Relaxed surfaces of LiVO3 (R3c)

Miller indices refer to the conventional cell with roughly a = 5.0 Å, c = 13.4 Å. A slab's termination, or an adsorbate's site, needn't be the most stable one. Unless it was free, the lattice is the bulk crystal's, which may come from another functional.

A (11-23) slab (10 Li, 30 O and 10 V atoms), relaxed in r2SCAN+rVV10 with the first 20 atoms held:
50
Lattice="5.2738 0 0 2.2947 8.2065 0 0 0 25.3213" pbc="T T F"
O 1.076 1.384 11.021
O 2.496 6.465 11.022
Li 5.764 5.762 11.128
O 3.712 1.912 11.278
O 1.623 3.971 11.328
V 5.625 2.851 11.488
O 4.26 4.497 11.584
O 5.133 7.623 11.585
Li 3.127 7.974 12.204
V 2.988 5.063 12.564
O 5.475 2.683 13.174
O 6.349 5.808 13.173
Li 3.469 1.979 13.28
O 3.712 6.336 13.43
O 4.602 0.188 13.48
V 5.625 7.275 13.64
O 1.965 0.715 13.736
O 2.838 3.84 13.737
Li 6.106 4.191 14.356
V 0.694 1.281 14.716
O 5.046 4.127 6.924
Li 2.864 0.026 7.934
V 4.871 4.477 8.466
O 3.582 7.398 8.608
O 3.148 4.876 8.86
O 2.393 1.534 8.977
O 5.98 5.746 8.985
Li 0.507 1.275 9.067
V 2.406 6.479 9.335
O 6.574 8.15 9.326
O 5.152 3.081 9.427
Li 2.837 3.256 9.891
V 3.044 0.687 10.367
Li 3.541 6.212 15.322
O 5.44 7.096 15.316
O 4.085 1.947 15.362
O 1.444 2.467 15.618
O 4.646 4.554 15.804
V 3.32 3.401 15.944
O 2.868 8.133 15.9
O 1.972 5.053 16.029
Li 3.67 0.332 16.39
V 5.885 5.47 17.014
O 3.173 3.088 17.522
O 4.16 6.404 17.573
V 2.997 7.611 17.613
O 6.634 7.047 17.833
O 5.943 4.383 18.186
Li 1.463 2.61 18.295
O 1.115 0.745 18.458

A (11-20) slab (10 Li, 30 O and 10 V atoms), relaxed in r2SCAN+rVV10:
50
Lattice="5.2738 0 0 0.6843 7.1797 0 0 0 27.4467" pbc="T T F"
O 4.264 3.534 7.345
O 4.601 6.72 7.883
O 2.35 1.727 8.234
V 3.232 3.436 8.556
V 2.661 0.011 8.779
O 2.656 5.148 8.796
Li 0.736 5.65 8.827
Li 0.517 1.983 8.949
O 0.692 0.178 9.677
O 4.272 2.971 9.831
O 3.335 0.204 10.31
O 1.591 3.037 10.352
O 5.415 5.218 10.667
Li 3.1 2.054 11.246
V 5.952 7.165 11.244
V 5.61 3.618 11.272
Li 3.463 5.568 11.28
O 5.124 1.574 11.828
O 3.678 3.834 12.228
O 1.957 6.535 12.165
O 1.041 3.822 12.82
O 4.578 6.564 12.763
O 2.468 1.608 13.122
V 2.614 0.02 13.704
Li 0.447 2.005 13.716
V 2.956 3.61 13.742
Li 0.79 5.595 13.731
O 2.81 5.197 14.324
O 0.698 0.232 14.627
O 4.236 2.974 14.684
O 3.336 0.244 15.218
O 1.615 2.945 15.282
O 5.467 5.164 15.619
V 5.268 0.028 16.174
Li 3.121 1.978 16.166
V 5.61 3.575 16.202
Li 3.442 5.644 16.201
O 5.073 1.628 16.779
O 3.678 3.794 17.137
O 1.933 6.627 17.095
O 4.615 6.561 17.615
O 1.034 3.768 17.77
Li 0.859 5.573 18.498
Li 0.393 2.061 18.62
O 2.314 1.558 18.651
V 3.003 3.601 18.668
V 3.574 7.026 18.891
O 2.693 5.317 19.213
O 4.259 3.13 19.564
O 4.607 7.124 20.102

A (11-23) slab (10 Li, 30 O and 10 V atoms), relaxed in r2SCAN+rVV10 with the first 20 atoms held:
50
Lattice="5.2738 0 0 2.2947 8.2065 0 0 0 25.8842" pbc="T T F"
V 0.694 1.281 10.974
O 4.055 2.025 11.584
O 5.475 7.107 11.585
Li 3.469 6.403 11.691
O 1.418 2.553 11.841
O 4.602 4.612 11.891
O 0.544 0.058 12.148
V 3.33 3.493 12.05
O 1.965 5.139 12.147
Li 3.811 0.409 12.767
V 5.967 5.705 13.127
O 3.18 3.325 13.737
O 4.055 6.449 13.736
Li 1.174 2.621 13.843
O 2.307 0.83 14.043
O 6.691 6.978 13.993
V 3.33 7.917 14.203
O 4.944 1.357 14.299
O 5.817 4.482 14.3
Li 3.811 4.833 14.919
O 5.775 1.816 7.078
O 1.707 4.374 7.499
O 4.197 4.185 7.59
V 5.667 3.239 7.866
Li 0.691 0.207 8.346
V 2.982 4.939 8.648
O 3.84 6.438 9.063
O 4.434 0.227 9.545
O 5.527 2.81 9.49
O 6.475 5.848 9.494
Li 3.45 1.894 9.733
O 1.883 0.699 9.856
O 2.957 3.873 9.901
V 5.575 7.204 9.911
Li 6.121 4.237 10.757
V 3.676 1.798 15.416
O 1.902 2.623 15.805
O 3.159 7.744 15.818
Li 6.569 6.863 16.152
O 4.507 3.048 16.288
O 3.569 0.561 16.505
O 2.412 5.142 16.519
V 6.334 3.906 16.632
O 5.192 5.523 16.721
Li 1.767 0.345 17.268
V 3.728 5.64 17.727
O 1.07 3.369 18.148
Li 4.451 2.911 18.341
O 3.554 7.138 18.387
O 3.752 4.507 18.899

A (10-14) slab (8 Li, 24 O and 8 V atoms), relaxed in r2SCAN+rVV10 with the first 16 atoms held:
40
Lattice="4.9198 0 0 0 7.2123 0 0 0 25.06" pbc="T T F"
Li 0 2.287 10.941
Li 0 5.893 10.941
V 2.46 0.257 11.231
V 2.46 3.863 11.231
O 1.873 1.826 11.531
O 3.046 5.432 11.531
O 3.983 3.103 12.53
O 0.937 6.709 12.53
O 3.396 0.297 13.156
O 1.524 3.903 13.156
Li 2.46 2.036 13.566
Li 2.46 5.642 13.566
V 0 0.007 13.856
V 0 3.613 13.856
O 0.586 1.576 14.156
O 4.333 5.182 14.156
O 4.1 3.591 7.293
O 1.597 4.383 7.828
O 3.316 0.802 7.934
Li 2.546 2.651 8.077
Li 2.612 5.937 8.282
V 0.131 4.075 8.504
O 0.66 1.931 8.721
O 4.524 5.868 8.74
V 4.636 0.506 8.836
O 3.409 3.371 9.903
O 1.672 6.958 9.866
O 4.083 0.614 10.54
O 0.941 4.133 10.483
O 3.446 2.72 15.039
O 1.494 6.537 15.03
O 0.92 3.779 15.791
O 4.045 7.115 16.034
Li 4.902 1.747 16.162
V 2.402 3.088 16.347
V 2.343 7.079 16.424
Li 0.074 5.333 16.673
O 1.802 1.501 16.95
O 3.334 3.912 17.377
O 1.872 6.092 17.603

A (01-12) slab (6 Li, 18 O and 6 V atoms), relaxed in r2SCAN+rVV10 with the first 10 atoms held:
30
Lattice="4.9198 0 0 0 5.2738 0 0 0 24.3659" pbc="T T F"
O 0.937 1.965 10.87
O 1.523 4.602 10.87
V 0 0.694 11.503
V 2.46 3.33 11.503
O 3.396 1.418 11.726
O 3.983 4.055 11.726
O 0.586 0.544 13.093
O 1.873 3.18 13.093
Li 2.46 1.174 13.496
Li 0 3.811 13.496
O 3.844 1.457 7.252
O 3.535 4.094 7.252
V 4.847 0.311 7.929
V 2.533 2.948 7.929
O 1.411 1.156 8.023
O 1.049 3.793 8.023
O 4.329 0.199 9.546
O 3.051 2.836 9.546
Li 2.418 0.806 9.801
Li 0.042 3.443 9.801
O 4 2.304 14.487
O 3.38 4.941 14.487
V 0.03 1.023 15.068
V 2.429 3.66 15.068
O 1.569 1.744 15.287
O 0.891 4.381 15.287
O 4.421 0.823 16.67
O 2.959 3.46 16.67
Li 2.721 1.569 16.766
Li 4.659 4.206 16.766

A (01-15) slab (20 Li, 60 O and 20 V atoms), relaxed in r2SCAN+rVV10 with the first 38 atoms held:
100
Lattice="8.7304 0 0 -2.7724 9.4409 0 0 0 25.8604" pbc="T T F"
Li 6.874 4.582 11.035
Li 5.488 9.303 11.035
O 6.296 0.262 11.261
V 3.811 3.683 11.289
O 4.91 4.982 11.261
V 2.425 8.403 11.289
O 0.214 4.579 11.531
O -1.173 9.299 11.531
O 4.777 2.379 11.8
O 3.391 7.099 11.8
Li 1.123 2.893 12.165
Li -0.263 7.614 12.165
O -0.314 1.495 12.391
V 6.79 1.994 12.419
O -1.7 6.215 12.391
V 5.404 6.714 12.419
O 2.862 4.015 12.661
O 1.476 8.736 12.661
O 6.897 3.613 12.93
O 5.511 8.334 12.93
Li 4.102 1.205 13.295
Li 2.716 5.925 13.295
V 1.039 0.305 13.549
O 2.137 1.604 13.521
V -0.347 5.026 13.549
O 0.751 6.325 13.521
O 6.172 1.201 13.791
O 4.785 5.922 13.791
O 0.618 3.721 14.06
O -0.768 8.442 14.06
Li 5.695 4.236 14.425
Li 4.308 8.956 14.425
O 4.258 2.838 14.651
V 2.632 3.337 14.679
O 2.872 7.558 14.651
V 1.246 8.057 14.679
O 0.09 0.638 14.921
O -1.296 5.358 14.921
O 4.017 3.713 6.651
O 4.664 8.553 7.05
O 6.67 3.503 7.674
Li -2.122 9.29 7.673
Li -0.466 4.673 7.778
V 4.963 3.995 7.899
O -1.424 7.613 8.105
O 5.946 1.168 8.155
O 5.022 5.759 8.239
V 3.966 9.108 8.4
O 0.9 5.706 8.452
O 1.936 0.814 8.648
O 0.253 3 8.612
Li 2.232 2.9 8.739
Li 0.948 7.655 8.71
V 7.504 2.304 8.854
V 6.383 6.629 9.054
O 8.111 0.561 9.17
O 2.987 7.94 9.234
O 4.252 3.213 9.257
O -1.294 5.45 9.57
Li 5.133 1.615 9.94
Li 3.798 6.292 9.851
V 0.942 5.471 10.143
O 3.987 0.144 10.151
V 2.398 0.732 10.246
O 2.544 4.891 10.236
O 6.948 2.681 10.396
O 5.623 7.41 10.398
O 2.34 2.372 10.734
O 0.944 7.102 10.688
Li -0.544 2.408 14.744
O 4.138 0.202 15.236
O 2.727 4.888 15.248
Li -1.605 7.222 15.395
O 6.711 2.966 15.826
V 5.603 1.678 15.859
V 4.123 6.4 15.867
O 5.249 7.691 15.913
O 1.981 2.394 16.08
O 0.637 7.205 16.09
O 5.11 5.027 16.334
O 6.601 0.363 16.43
Li 3.046 0.829 16.78
O 0.068 4.288 17.026
V 6.9 4.769 17.004
O 4.618 2.031 17.123
O 3.197 6.662 17.21
O -1.406 8.874 17.154
V 5.642 9.322 17.154
O -1.554 6.363 17.391
V 1.018 2.963 17.456
V 0.041 7.682 17.739
O 0.029 1.587 17.831
Li 2.984 8.615 17.861
Li 4.432 3.71 17.988
Li 1.797 5.479 18.016
O 1.041 8.98 18.014
O 6.38 4.054 18.354
O 4.992 8.618 18.424
O 2.18 3.56 18.478
O 0.542 6.604 18.845
